Relaxed structures: amorphous C62H38 at 1.595 g/cm³

A learned potential made each cell by melting and quenching, and DFT then relaxed it at 0 K.

A cell of the glass, at a fixed density (C85H52), relaxed in r2SCAN+rVV10:
137
Lattice="10.3771 0 0 0 10.3771 0 0 0 10.3771" pbc="T T T"
H 9.3 3.794 0.132
H 3.217 5.034 0.074
H 6.133 6.027 0.129
H 6.393 10.149 0.119
H 2.774 0.765 0.223
C 10.278 7.667 0.231
C 5.415 6.831 0.319
H 1.973 9.459 0.349
H 6.581 1.707 0.548
C 6.147 8.128 0.51
C 9.285 6.524 0.569
H 8.127 10.156 0.683
C 3.942 2.35 0.812
H 1.02 2.535 0.755
C 9.976 4.116 0.923
C 3.221 1.247 1.091
H 8.218 1.977 1.136
C 10.057 5.411 1.229
C 7.358 8.173 1.188
H 4.978 6.56 1.292
C 1.579 9.207 1.333
C 7.163 2.045 1.412
C 0.577 8.311 1.399
C 0.426 3.039 1.526
H 4.454 2.904 1.593
H 6.929 3.099 1.56
C 8.149 6.964 1.583
C 7.966 9.514 1.555
H 7.517 6.08 1.722
H 10.181 2.26 1.98
H 0.376 5.719 2.01
H 8.969 9.345 1.963
H 1.117 3.416 2.286
C 2.918 0.658 2.364
H 4.49 4.626 2.407
H 0.18 8.045 2.373
C 2.142 9.914 2.496
C 6.837 1.214 2.622
H 8.628 7.143 2.554
C 7.165 10.215 2.633
H 3.989 7.872 3.081
H 5.472 5.826 3.249
H 3.318 1.129 3.26
C 4.621 5.146 3.364
C 3.182 7.27 3.495
H 9.577 0.587 3.567
H 8.276 3.213 3.64
C 3.358 5.91 3.68
H 7.047 8.363 3.719
C 6.821 9.425 3.726
C 6.221 1.786 3.751
C 1.708 9.32 3.773
H 0.578 1.634 3.889
C 6.204 3.254 4.008
C 7.448 3.786 4.042
C 2.008 7.953 3.973
C 2.293 5.119 4.204
C 10.309 0.882 4.333
C 1.047 5.744 4.444
C 4.976 4.102 4.461
C 0.969 7.135 4.511
C 2.501 3.813 4.735
C 7.733 4.995 4.745
C 10.272 4.95 4.747
C 0.745 10.009 4.738
C 8.992 5.603 4.847
C 6.204 9.973 4.823
C 5.928 0.969 4.875
C 3.793 3.274 4.873
C 10.187 7.712 5.093
C 0.098 3.682 5.251
C 10.119 9.075 5.34
C 1.417 3.183 5.427
C 9.048 6.916 5.358
C 9.525 1.46 5.526
C 6.706 5.527 5.512
H 5.89 9.342 5.644
H 1.406 10.351 5.56
C 3.972 2.185 5.716
C 5.402 4.87 5.744
C 9.447 2.83 5.837
C 5.146 1.429 5.985
C 6.792 6.7 6.229
C 7.997 7.437 6.151
C 9.102 9.558 6.169
C 1.644 2.141 6.34
H 2.506 5.622 6.302
C 8.865 0.592 6.401
C 2.897 1.6 6.48
H 5.59 4.061 6.474
C 4.621 5.947 6.522
C 8.602 3.309 6.838
C 5.496 6.963 6.791
C 8.215 8.672 6.755
H 0.84 1.778 6.963
C 3.242 5.878 7.048
C 4.844 0.596 7.125
H 8.624 4.365 7.087
C 3.415 0.535 7.279
C 7.917 1.057 7.328
H 5.238 7.846 7.349
C 7.7 2.462 7.512
H 0.798 4.883 7.688
H 1.664 7.248 7.82
H 1.859 9.491 7.787
C 2.893 9.791 7.952
C 5.634 0.017 8.09
C 2.632 6.826 8.083
C 7.672 9.037 8.073
C 7.148 0.088 8.181
C 6.598 2.864 8.335
H 1.664 3.48 8.269
H 6.349 5.029 8.372
C 2.756 5.361 8.399
H 6.93 8.323 8.41
C 1.501 4.542 8.456
C 5.952 4.071 8.699
C 3.74 8.991 8.739
H 6.097 2.014 8.761
H 8.522 8.926 8.761
H 9.405 5.834 8.893
C 3.553 7.573 8.984
C 5.007 9.58 9.094
H 7.364 0.41 9.207
H 4.446 1.939 9.183
H 7.983 6.826 9.241
H 3.008 2.849 9.376
C 4.726 4.067 9.355
H 1.026 4.657 9.433
C 3.802 5.261 9.535
C 8.642 6.058 9.645
C 4.039 2.781 9.739
C 4.308 6.687 9.702
H 8.046 5.157 9.798
H 0.652 7.261 9.918
H 9.738 8.436 10.037
C 5.752 9.318 10.249

A cell of the glass, at a fixed density (C85H52), relaxed in r2SCAN+rVV10:
137
Lattice="10.3771 0 0 0 10.3771 0 0 0 10.3771" pbc="T T T"
C 0.839 1.448 0.344
H 8.676 0.059 0.361
C 5.743 2.858 0.443
H 1.629 5.917 0.431
H 3.316 3.926 0.46
C 3.765 6.057 0.521
H 2.006 10.076 0.498
C 4.121 4.643 0.562
C 0.942 10.359 0.615
C 5.416 4.226 0.673
C 4.826 8.317 0.715
C 5.838 0.149 0.923
H 10.358 4.699 0.945
C 4.869 6.948 1
C 6.896 2.356 1.084
C 2.378 6.298 1.139
C 6.417 5.102 1.221
H 2.198 7.381 1.158
C 5.793 9.18 1.323
C 6.872 0.975 1.435
C 1.019 2.163 1.518
C 7.918 3.238 1.487
C 7.71 4.619 1.497
C 6.072 6.435 1.51
H 1.179 3.23 1.588
C 10.092 5.259 1.843
H 8.852 2.843 1.87
C 8.728 5.543 1.975
C 7.026 7.278 2.171
C 6.743 8.677 2.231
H 9.935 10.241 2.244
C 0.659 10.304 2.156
C 8.311 6.805 2.427
C 7.642 0.501 2.513
C 2.078 5.739 2.503
C 1.029 1.309 2.614
H 0.789 8.194 2.575
H 9.08 7.511 2.718
C 0.746 5.539 2.783
H 2.322 9.045 2.805
H 3.413 0.75 2.916
H 4.143 5.456 2.903
C 1.235 9.129 2.92
C 7.498 9.604 3.002
H 8.232 1.22 3.076
H 5.601 1.249 3.425
C 3.199 5.315 3.432
H 3.085 4.227 3.546
H 5.713 4.449 3.83
H 0.437 5.456 3.824
C 3.106 1.15 3.89
C 1.641 1.488 3.92
H 3.618 2.12 3.981
H 4.464 7.487 4.017
H 1.018 9.231 3.989
C 7.887 9.278 4.425
C 5.717 1.034 4.486
H 8.765 8.629 4.465
H 6.765 0.912 4.704
H 7.694 3.253 4.842
C 6.11 4.794 4.804
H 1.917 7.404 4.778
C 3.392 5.885 4.876
C 4.545 6.889 4.947
H 8.194 10.194 4.943
C 3.533 0.206 4.984
H 5.374 1.922 5.031
C 7.503 4.311 4.985
C 5.919 6.267 4.963
C 4.903 10.242 4.965
C 1.145 1.774 5.133
C 6.745 8.548 5.135
C 6.993 7.1 5.218
H 0.12 2.098 5.299
C 8.508 5.164 5.301
C 8.286 6.549 5.423
C 2.191 6.58 5.446
C 5.462 9.035 5.449
H 5.451 4.272 5.524
H 9.506 4.772 5.477
H 3.618 5.024 5.506
H 1.332 5.907 5.472
H 9.106 7.187 5.739
C 4.541 7.969 6.096
C 2.762 0.214 6.166
C 2.004 1.474 6.291
H 7.161 1.89 6.287
C 2.359 7.155 6.871
C 3.174 8.297 6.852
H 3.223 4.698 7.272
H 6.34 7.363 7.259
C 3.048 9.772 7.316
H 6.768 10.086 7.296
C 7.096 1.844 7.378
C 2.198 2.235 7.421
C 5.267 7.465 7.386
H 9.189 9.517 7.489
C 8.85 0.166 7.599
H 0.428 0.811 7.608
C 9.783 1.142 7.644
H 6.08 2.147 7.648
C 2.19 4.776 7.596
C 1.485 3.557 7.693
H 4.852 6.504 7.708
C 7.402 0.434 7.813
C 9.479 2.55 7.838
C 1.668 6.101 7.764
C 8.09 2.843 7.874
C 0.06 3.641 7.94
C 7.638 4.079 8.225
H 5.115 8.179 8.196
H 6.569 4.275 8.275
C 9.935 4.958 8.285
C 0.366 6.146 8.328
C 3.345 0.195 8.445
C 3.156 1.655 8.365
C 8.524 5.128 8.499
H 7.172 0.329 8.882
H 3.865 3.544 8.95
C 7.987 6.347 8.877
C 10.198 7.345 8.931
C 3.937 2.485 9.137
H 6.921 6.412 9.066
C 8.803 7.429 9.182
H 1.7 8.284 9.339
H 3.378 8.101 9.542
C 0.632 8.364 9.454
C 4.06 10.114 9.625
H 0.746 1.878 9.736
H 3.598 6.28 9.82
C 8.264 8.574 9.789
H 7.186 8.651 9.86
C 4.873 2.014 10.081
C 3.989 8.807 10.082
C 0.104 9.411 10.196
C 4.925 0.629 10.322
C 9.085 9.547 10.279

A cell of the glass, at a fixed density (C85H52), relaxed in r2SCAN+rVV10:
137
Lattice="10.3771 0 0 0 10.3771 0 0 0 10.3771" pbc="T T T"
H 6.466 0.004 0.12
H 8.694 8.178 0.085
C 8.404 1.659 0.319
H 9.127 2.474 0.29
C 6.605 5.771 0.325
C 5.495 6.564 0.334
H 8.957 0.74 0.371
C 4.256 8.775 0.4
H 2.96 4.279 0.548
C 3.676 3.472 0.647
C 7.954 6.173 0.642
C 5.397 7.901 0.825
H 3.348 8.338 0.829
H 4.38 9.742 0.898
C 0.976 10.121 0.868
C 0.039 9.067 0.982
H 1.347 2.888 1.159
C 6.161 1.65 1.286
C 7.595 1.652 1.59
H 2.633 0.822 1.728
C 8.222 6.997 1.73
C 4.026 3.047 1.882
C 6.148 8.34 1.893
C 1.944 0.017 1.987
H 10.362 3.593 2.057
C 0.105 8.137 2.093
C 5.161 2.101 2.159
C 0.97 3.131 2.15
H 2.531 9.515 2.262
C 9.592 7.174 2.401
H 5.801 9.242 2.406
C 7.267 7.74 2.462
H 9.403 1.509 2.624
C 8.323 1.474 2.707
H 0.835 2.197 2.695
H 0.942 8.239 2.776
H 1.409 0.314 2.898
C 3.287 3.899 2.939
C 1.885 4.023 2.925
H 4.392 0.835 3.648
C 5.206 1.589 3.596
H 5.97 3.825 3.603
C 9.508 6.385 3.642
C 4.03 4.835 3.721
C 1.26 5.06 3.668
C 7.759 0.994 3.903
C 5.424 4.705 3.911
C 7.582 7.964 3.931
C 10.195 5.196 3.951
H 8.28 8.793 4.07
C 6.431 0.951 4.186
H 4.855 2.374 4.28
C 2.008 6.032 4.297
C 3.386 5.957 4.349
C 8.273 6.663 4.266
C 6.12 5.725 4.483
C 7.519 5.613 4.747
C 5.519 6.983 4.729
C 6.312 8.136 4.739
C 9.566 4.321 4.842
H 1.49 6.858 4.774
C 4.142 7.044 4.935
C 8.538 0.405 4.989
H 9.623 0.382 5.011
C 8.186 4.457 5.158
C 0.852 2.521 5.303
H 2.208 0.865 5.411
C 5.76 9.235 5.371
C 6.313 0.252 5.495
C 10.054 3.152 5.519
C 3.658 8.13 5.707
C 1.435 1.451 5.915
H 4.784 1.668 5.936
C 7.697 0.056 5.984
C 7.786 3.426 6.046
H 2.62 8.134 6.021
C 4.54 9.143 6.082
C 8.939 2.685 6.368
H 9.997 8.514 6.403
C 5.437 0.982 6.478
H 0.626 6.138 6.611
H 3.9 5.262 6.676
C 6.548 3.28 6.775
C 5.702 4.271 7.001
H 3.463 0.346 7.127
C 4.463 10.292 7.097
C 1.111 1.118 7.236
H 1.857 4.215 7.216
C 9.318 8.241 7.215
C 4.79 5.152 7.291
C 6.242 1.926 7.43
C 10.276 5.957 7.399
C 7.94 10.319 7.414
C 9.027 1.858 7.496
C 9.28 6.963 7.663
H 1.84 0.544 7.804
H 2.641 8.763 7.751
C 10.259 1.255 7.921
H 4.21 2.416 7.892
C 8.701 9.359 7.967
C 7.642 1.328 8.067
H 4.895 5.849 8.122
C 1.39 4.164 8.202
C 0.121 4.942 8.264
H 7.602 5.821 8.274
C 5.12 2.169 8.45
H 1.24 3.118 8.464
H 5.887 9.56 8.536
C 4.871 9.988 8.565
H 2.172 6.497 8.734
C 8.274 6.59 8.681
C 2.908 8.459 8.751
H 2.103 4.559 8.938
H 7.645 7.45 8.926
H 5.345 3.055 9.041
C 10.325 0.387 9.113
H 8.828 3.952 9.173
H 0.977 7.688 9.176
C 9.443 9.675 9.205
C 4.949 0.971 9.35
C 2.022 7.412 9.31
C 3.987 9.01 9.31
H 7.155 2.748 9.465
C 9.602 4.675 9.459
C 7.4 1.68 9.567
H 4.026 1.061 9.934
C 8.977 5.986 9.929
H 1.61 1.392 10.033
C 0.911 0.562 10.119
H 4.069 3.066 10.114
H 6.497 4.794 10.226
H 9.831 6.612 10.203
C 6.167 1.042 10.25
H 10.2 4.222 10.256
H 4.593 6.158 10.254
H 2.19 7.172 10.363
C 9.463 8.913 10.351

A cell of the glass, at a fixed density (C85H52), relaxed in r2SCAN+rVV10:
137
Lattice="10.3771 0 0 0 10.3771 0 0 0 10.3771" pbc="T T T"
C 7.555 2.242 0.112
H 8.655 8.989 0.14
H 4.726 2.869 0.209
C 2.863 5.291 0.186
C 1.654 6.207 0.31
C 0.182 5.798 0.362
C 8.298 7.996 0.444
H 0.145 4.712 0.538
C 4.064 6.164 0.622
C 5.991 4.488 0.832
C 2.095 7.457 0.804
C 6.792 8.134 0.765
H 2.77 4.426 0.869
C 5.47 5.822 0.897
H 0.299 8.646 0.932
C 3.526 7.349 1.025
C 1.36 8.582 1.128
C 3.428 1.052 1.218
C 5.281 9.876 1.199
H 10.149 6.249 1.275
H 8.852 7.707 1.332
C 6.418 6.773 1.399
H 1.539 2.086 1.635
C 7.495 2.661 1.574
C 7.036 4.092 1.64
H 4.068 8.111 1.558
H 1.835 9.435 1.594
H 8.989 0.37 1.664
C 6.339 9.185 1.745
H 9.615 2.916 1.782
C 4.519 0.416 1.907
C 2.496 1.775 2.046
H 6.729 2.04 2.072
C 8.813 2.446 2.392
C 7.275 6.359 2.483
C 9.047 0.996 2.551
C 7.55 4.967 2.614
C 6.736 9.476 3.023
C 4.892 0.704 3.229
H 5.042 3.503 3.22
H 2.252 5.496 3.165
H 0.628 7.356 3.174
C 2.766 2.006 3.346
H 0.642 4.902 3.537
H 3.502 7.24 3.531
C 7.873 8.696 3.519
C 7.754 7.219 3.55
C 6.031 0.084 3.747
C 8.806 3.162 3.732
C 8.309 4.473 3.717
C 9.147 0.403 3.759
C 1.465 5.514 3.928
C 9.023 9.314 3.853
C 4.08 1.708 4.006
H 2.009 2.493 3.953
C 0.934 6.938 4.142
C 4.871 3.026 4.189
H 5.722 7.319 4.203
H 9.87 8.745 4.208
C 3.208 7.877 4.36
H 5.839 2.825 4.659
H 6.354 0.322 4.759
H 4.317 3.721 4.823
C 7.965 6.614 4.807
H 0.036 6.86 4.755
C 1.913 7.882 4.798
C 9.261 2.601 4.943
C 8.421 5.275 4.87
C 9.313 1.154 4.992
H 3.889 1.31 5.012
C 5.509 7.959 5.044
C 1.975 4.946 5.245
C 4.229 8.439 5.152
H 2.023 3.856 5.264
H 2.966 5.335 5.476
H 1.306 5.254 6.049
C 1.609 8.66 5.971
H 8.942 9.737 5.971
C 9.287 0.373 6.143
C 9.463 3.456 6.111
C 9.002 4.793 6.059
C 7.559 7.205 6.057
C 6.405 8.044 6.105
C 3.925 9.323 6.214
H 9.888 8.228 6.367
H 4.768 5.425 6.459
C 2.552 9.52 6.493
C 0.48 8.218 6.864
H 0.668 7.146 7.015
H 2.783 6.732 7.097
C 4.904 9.586 7.222
H 4.967 3.521 7.294
C 8.961 5.623 7.254
C 8.073 6.73 7.268
C 6.011 8.697 7.331
C 9.676 0.632 7.449
C 10.09 3.097 7.353
C 4.68 5.89 7.437
H 2.292 10.123 7.351
C 5.25 2.498 7.525
H 2.44 2.926 7.562
H 7.341 2.977 7.613
C 4.233 1.622 7.705
C 3.616 6.607 7.776
C 10.128 1.851 7.927
H 1.221 4.564 7.852
H 6.997 1.289 7.99
C 2.942 2.158 8.138
C 6.626 2.312 8.113
H 5.538 5.791 8.096
C 4.51 0.257 8.154
C 0.261 4.191 8.247
C 0.385 8.85 8.253
H 8.684 9.384 8.342
C 9.691 5.33 8.396
C 9.65 9.887 8.426
C 7.711 7.312 8.519
C 6.621 8.263 8.575
H 1.334 9.284 8.575
H 3.555 7.126 8.727
H 0.105 1.821 8.949
H 0.2 8.059 8.974
H 0.502 3.761 9.219
C 2.573 1.827 9.399
H 5 4.078 9.365
H 9.728 10.294 9.44
C 4.308 0.081 9.492
C 6.618 2.66 9.624
H 2.971 4.853 9.561
C 9.569 6.095 9.593
C 8.523 7.039 9.667
C 6.106 8.612 9.849
H 1.745 2.33 9.879
C 3.404 0.969 10.209
H 8.365 1.593 10.162
C 5.496 3.528 10.164
C 5.135 9.552 10.204
